Relaxed structures from a DFT study of CH2CH2OH adsorbed on Rh(111) precovered with 6.0 Cl per nm²

They can include metastable forms and reference structures, such as a clean host or a free molecule. Learned potentials proposed many of the starting structures, and made any amorphous part.

A slab (C2Cl6H5ORh64), relaxed in rev-vdW-DF2 with the first 32 atoms held:
78
Lattice="10.7803 0 0 -5.3901 9.336 0 0 0 22.5" pbc="T T F"
Rh 0 1.556 6
Rh 2.695 1.556 6
Rh 5.39 1.556 6
Rh 8.085 1.556 6
Rh -1.347 3.89 6
Rh 1.347 3.89 6
Rh 4.043 3.89 6
Rh 6.738 3.89 6
Rh -2.695 6.224 6
Rh 0 6.224 6
Rh 2.695 6.224 6
Rh 5.39 6.224 6
Rh -4.043 8.558 6
Rh -1.348 8.558 6
Rh 1.348 8.558 6
Rh 4.043 8.558 6
Rh 1.347 0.778 8.2
Rh 4.043 0.778 8.2
Rh 6.738 0.778 8.2
Rh 9.433 0.778 8.2
Rh 0 3.112 8.2
Rh 2.695 3.112 8.2
Rh 5.39 3.112 8.2
Rh 8.085 3.112 8.2
Rh -1.347 5.446 8.2
Rh 1.347 5.446 8.2
Rh 4.043 5.446 8.2
Rh 6.738 5.446 8.2
Rh -2.695 7.78 8.2
Rh 0 7.78 8.2
Rh 2.695 7.78 8.2
Rh 5.39 7.78 8.2
Rh 5.383 0.012 10.374
Rh -1.342 2.346 10.37
Rh 1.341 2.329 10.417
Rh 4.022 2.333 10.376
Rh 6.741 2.325 10.364
Rh 0.009 4.67 10.366
Rh 2.702 4.664 10.406
Rh 5.378 4.681 10.368
Rh 8.068 4.662 10.362
Rh -4.038 7 10.369
Rh -1.347 7.007 10.359
Rh 1.34 6.992 10.392
Rh 4.035 7.013 10.391
Rh -5.384 9.333 10.366
Rh -2.699 9.331 10.415
Rh 2.689 9.319 10.371
Rh 0.006 1.575 12.545
Rh 5.393 1.552 12.518
Rh 8.076 1.563 12.52
Rh -1.359 3.875 12.521
Rh 4.031 3.905 12.533
Rh 6.744 3.891 12.519
Rh -2.706 6.218 12.51
Rh 0.014 6.213 12.514
Rh 5.393 6.235 12.545
Rh 4.004 8.541 12.529
Rh 2.668 1.538 12.596
Rh 1.354 3.906 12.58
Rh 2.7 6.209 12.64
Rh -4.02 8.532 12.559
Rh -1.336 8.577 12.559
Rh 1.346 8.554 12.562
Cl 9.361 0.875 14.416
Cl 5.454 3.166 14.41
Cl -1.546 5.313 14.42
Cl 0.052 8.537 14.548
Cl 6.062 7.361 14.551
O 1.321 4.035 14.725
C 2.86 5.997 14.727
Cl 2.535 1.346 14.921
H 3.821 5.503 14.929
H 1.847 3.243 15.037
H 2.914 7.029 15.109
C 1.718 5.269 15.392
H 0.815 5.891 15.422
H 1.982 4.992 16.429

A slab (C2Cl6H5ORh64), relaxed in rev-vdW-DF2 with the first 32 atoms held:
78
Lattice="10.7803 0 0 -5.3901 9.336 0 0 0 22.5" pbc="T T F"
Rh 0 1.556 6
Rh 2.695 1.556 6
Rh 5.39 1.556 6
Rh 8.085 1.556 6
Rh -1.347 3.89 6
Rh 1.347 3.89 6
Rh 4.043 3.89 6
Rh 6.738 3.89 6
Rh -2.695 6.224 6
Rh 0 6.224 6
Rh 2.695 6.224 6
Rh 5.39 6.224 6
Rh -4.043 8.558 6
Rh -1.348 8.558 6
Rh 1.348 8.558 6
Rh 4.043 8.558 6
Rh 1.347 0.778 8.2
Rh 4.043 0.778 8.2
Rh 6.738 0.778 8.2
Rh 9.433 0.778 8.2
Rh 0 3.112 8.2
Rh 2.695 3.112 8.2
Rh 5.39 3.112 8.2
Rh 8.085 3.112 8.2
Rh -1.347 5.446 8.2
Rh 1.347 5.446 8.2
Rh 4.043 5.446 8.2
Rh 6.738 5.446 8.2
Rh -2.695 7.78 8.2
Rh 0 7.78 8.2
Rh 2.695 7.78 8.2
Rh 5.39 7.78 8.2
Rh 0.004 0.002 10.4
Rh 2.683 0.019 10.367
Rh 1.334 2.333 10.363
Rh 4.047 2.334 10.362
Rh 6.742 2.347 10.373
Rh 9.419 2.331 10.414
Rh -2.696 4.668 10.365
Rh 0.015 4.656 10.37
Rh 2.689 4.682 10.369
Rh 5.369 4.671 10.369
Rh -1.351 6.999 10.36
Rh 1.341 7.012 10.411
Rh 4.04 7.004 10.413
Rh 6.736 7.001 10.382
Rh -0.011 9.327 10.371
Rh 2.707 9.329 10.379
Rh 2.683 1.555 12.515
Rh 5.37 1.567 12.504
Rh -1.343 3.864 12.549
Rh 1.334 3.885 12.529
Rh 4.044 3.902 12.514
Rh -2.699 6.221 12.499
Rh 0.011 6.224 12.54
Rh 1.321 8.541 12.544
Rh -4.036 8.578 12.55
Rh -1.365 8.575 12.549
Rh -0.034 1.554 12.642
Rh 8.086 1.585 12.55
Rh 6.713 3.894 12.559
Rh 5.375 6.216 12.557
Rh 2.672 6.253 12.596
Rh 4.076 8.566 12.567
Cl 6.572 0.798 14.408
Cl 2.748 3.106 14.394
Cl -1.161 5.308 14.444
Cl 6.068 5.073 14.543
Cl -2.683 8.465 14.543
C -0.033 1.46 14.75
O 4.382 8.571 14.69
Cl 2.372 6.421 14.915
H 1.008 1.206 14.988
H -0.241 2.482 15.1
H 3.704 7.933 15.061
C 9.802 0.495 15.416
H 8.785 0.902 15.485
H 10.157 0.255 16.437

A slab (C2Cl6H5ORh64), relaxed in rev-vdW-DF2 with the first 32 atoms held:
78
Lattice="10.7803 0 0 -5.3901 9.336 0 0 0 22.5" pbc="T T F"
Rh 0 1.556 6
Rh 2.695 1.556 6
Rh 5.39 1.556 6
Rh 8.085 1.556 6
Rh -1.347 3.89 6
Rh 1.347 3.89 6
Rh 4.043 3.89 6
Rh 6.738 3.89 6
Rh -2.695 6.224 6
Rh 0 6.224 6
Rh 2.695 6.224 6
Rh 5.39 6.224 6
Rh -4.043 8.558 6
Rh -1.348 8.558 6
Rh 1.348 8.558 6
Rh 4.043 8.558 6
Rh 1.347 0.778 8.2
Rh 4.043 0.778 8.2
Rh 6.738 0.778 8.2
Rh 9.433 0.778 8.2
Rh 0 3.112 8.2
Rh 2.695 3.112 8.2
Rh 5.39 3.112 8.2
Rh 8.085 3.112 8.2
Rh -1.347 5.446 8.2
Rh 1.347 5.446 8.2
Rh 4.043 5.446 8.2
Rh 6.738 5.446 8.2
Rh -2.695 7.78 8.2
Rh 0 7.78 8.2
Rh 2.695 7.78 8.2
Rh 5.39 7.78 8.2
Rh 0.004 0.004 10.398
Rh 2.684 0.019 10.366
Rh 1.335 2.334 10.363
Rh 4.049 2.333 10.361
Rh 6.744 2.347 10.374
Rh 9.42 2.332 10.415
Rh -2.694 4.672 10.374
Rh 0.014 4.656 10.372
Rh 2.69 4.68 10.37
Rh 5.371 4.67 10.37
Rh -1.351 6.997 10.363
Rh 1.341 7.01 10.415
Rh 4.039 7.003 10.414
Rh 6.732 7.003 10.367
Rh -0.009 9.325 10.371
Rh 2.707 9.329 10.38
Rh 2.689 1.554 12.516
Rh 5.373 1.564 12.505
Rh 8.091 1.584 12.549
Rh 1.338 3.882 12.527
Rh 4.048 3.898 12.513
Rh -2.701 6.224 12.498
Rh 1.323 8.537 12.545
Rh -4.042 8.582 12.535
Rh -1.354 8.572 12.54
Rh -0.024 1.549 12.64
Rh -1.339 3.871 12.558
Rh 6.722 3.89 12.556
Rh 0.005 6.211 12.554
Rh 5.372 6.213 12.553
Rh 2.677 6.251 12.6
Rh 4.074 8.567 12.567
Cl 6.58 0.79 14.409
Cl 2.786 3.083 14.397
Cl -0.908 5.143 14.521
Cl 6.179 5.113 14.529
Cl -2.678 8.231 14.496
C 0.035 1.421 14.745
O 4.38 8.576 14.688
Cl 2.435 6.394 14.926
H 1.062 1.105 14.968
H -0.111 2.45 15.106
H 3.706 7.938 15.068
C 9.827 0.501 15.408
H 8.824 0.945 15.457
H 10.157 0.259 16.436

A slab (C2Cl6H5ORh64), relaxed in rev-vdW-DF2 with the first 32 atoms held:
78
Lattice="10.7803 0 0 -5.3901 9.336 0 0 0 22.5" pbc="T T F"
Rh 0 1.556 6
Rh 2.695 1.556 6
Rh 5.39 1.556 6
Rh 8.085 1.556 6
Rh -1.347 3.89 6
Rh 1.347 3.89 6
Rh 4.043 3.89 6
Rh 6.738 3.89 6
Rh -2.695 6.224 6
Rh 0 6.224 6
Rh 2.695 6.224 6
Rh 5.39 6.224 6
Rh -4.043 8.558 6
Rh -1.348 8.558 6
Rh 1.348 8.558 6
Rh 4.043 8.558 6
Rh 1.347 0.778 8.2
Rh 4.043 0.778 8.2
Rh 6.738 0.778 8.2
Rh 9.433 0.778 8.2
Rh 0 3.112 8.2
Rh 2.695 3.112 8.2
Rh 5.39 3.112 8.2
Rh 8.085 3.112 8.2
Rh -1.347 5.446 8.2
Rh 1.347 5.446 8.2
Rh 4.043 5.446 8.2
Rh 6.738 5.446 8.2
Rh -2.695 7.78 8.2
Rh 0 7.78 8.2
Rh 2.695 7.78 8.2
Rh 5.39 7.78 8.2
Rh 5.393 0.021 10.365
Rh -1.34 2.333 10.405
Rh 4.035 2.333 10.367
Rh 6.748 2.332 10.368
Rh 1.339 2.35 10.375
Rh -0.004 4.679 10.383
Rh 2.708 4.669 10.369
Rh 5.39 4.677 10.371
Rh 8.067 4.658 10.371
Rh -4.046 7.009 10.415
Rh -1.352 6.999 10.358
Rh 1.353 7.005 10.366
Rh 4.038 7.007 10.423
Rh -2.691 9.33 10.367
Rh 2.688 9.334 10.4
Rh 5.378 9.334 10.37
Rh 5.395 1.544 12.529
Rh -0.007 1.591 12.536
Rh 2.707 1.564 12.52
Rh 4.034 3.888 12.515
Rh 6.744 3.877 12.527
Rh -0.006 6.231 12.503
Rh -4.027 8.539 12.539
Rh -1.36 8.574 12.521
Rh 1.352 8.587 12.537
Rh 8.114 1.548 12.639
Rh -1.362 3.883 12.556
Rh 1.354 3.9 12.553
Rh -2.712 6.212 12.558
Rh 2.705 6.21 12.56
Rh 5.397 6.239 12.603
Rh 4.022 8.562 12.569
Cl 1.428 0.813 14.401
Cl 5.251 2.994 14.415
Cl -0.067 7.998 14.433
Cl -1.981 5.044 14.536
Cl 1.945 5.063 14.548
C 8.391 1.557 14.732
O 4.081 8.762 14.682
H 9.314 2.128 14.918
Cl 5.488 6.253 14.94
H 7.545 2.127 15.141
H 4.329 7.887 15.098
C 8.476 0.204 15.386
H 2.124 9.008 15.383
H 8.826 0.301 16.431
